HfMnTe4 (P-3m1)

HfMnTe4 was built from TiMnTe4 (P-3m1; itself a constructed crystal) by replacing Ti by Hf.

How was it computed?
r2SCAN+rVV10: meta-GGA DFT (VASP), gave the structure
rev-vdW-DF2: plane-wave DFT (VASP), relaxed for itself
MGGAC: meta-GGA DFT (VASP), at the r2SCAN+rVV10 geometry

Computing times, on virtual CPUs of a shared AMD EPYC server
Method | k-points | One run
r2SCAN+rVV10 (VASP) | 11×11×3 | not given
rev-vdW-DF2 (VASP) | 11×11×3 | not given
MGGAC (VASP) | 11×11×3 | not given
HSE06 (VASP) | 6×6×2 | not given
PBEsol+DMFT (w2dynamics) | 10×10×4 | 7.3 min on 8 CPUs
One run is the wall time to compute the 6-atom cell from scratch, at fixed geometry with those k-points, plus any analysis of its bands, orbitals and charges, which differs between methods. DMFT's k-points and times are for primitive cells, which can have fewer atoms, and one run covers its bands and all the iterations of its loop.

r2SCAN+rVV10 tends to overstate a metal's moments. The formation energy's elemental references include antiferromagnetic fcc Mn. MGGAC is a meta-GGA whose exchange comes from a model hole and depends on the kinetic energy density alone. The density of states is a broadened average over interpolated bands, and can be 20% or more from the value at the Fermi level itself. The spins were started parallel, and another order may lie lower.

What does the calculation predict?
Formation energy (eV/atom): r2SCAN+rVV10 gives −0.679, rev-vdW-DF2 gives −0.494
Spin moment per atom (μB): r2SCAN+rVV10 gives 0.51, rev-vdW-DF2 gives 0.46, MGGAC gives 0.50
Volume per atom (Å³): r2SCAN+rVV10 gives 28.92, rev-vdW-DF2 gives 27.31
Density of states at E_F (states/eV per atom): r2SCAN+rVV10 gives 0.38, rev-vdW-DF2 gives 0.53, MGGAC gives 0.31

It has no band gap in r2SCAN+rVV10, and the states at the Fermi level are mainly Te p, Hf d and Mn d. Dynamical mean-field theory (PBEsol+DMFT in w2dynamics; U = 6 eV and J = 0.76 eV on Mn d; a static U of 2 eV on Te p) describes the paramagnet at 600 K. Such results depend on U and J, and some true Mott insulators stay metals. The paramagnet is a metal whose carriers scatter strongly off the large moments of Mn, so no mass enhancement is given. It has unscreened d moments of up to 3.2 μB.

Where are the atoms?
The crystal is trigonal (P-3m1). Its primitive cell in POSCAR format:
HfMnTe4
1.0
1.9696 -3.4114 0
1.9696 3.4114 0
0 0 12.9136
Hf Mn Te
1 1 4
Direct
0 0 0.5
0 0 0
0.3333 0.6667 0.1151
0.6667 0.3333 0.8849
0.3333 0.6667 0.6362
0.6667 0.3333 0.3638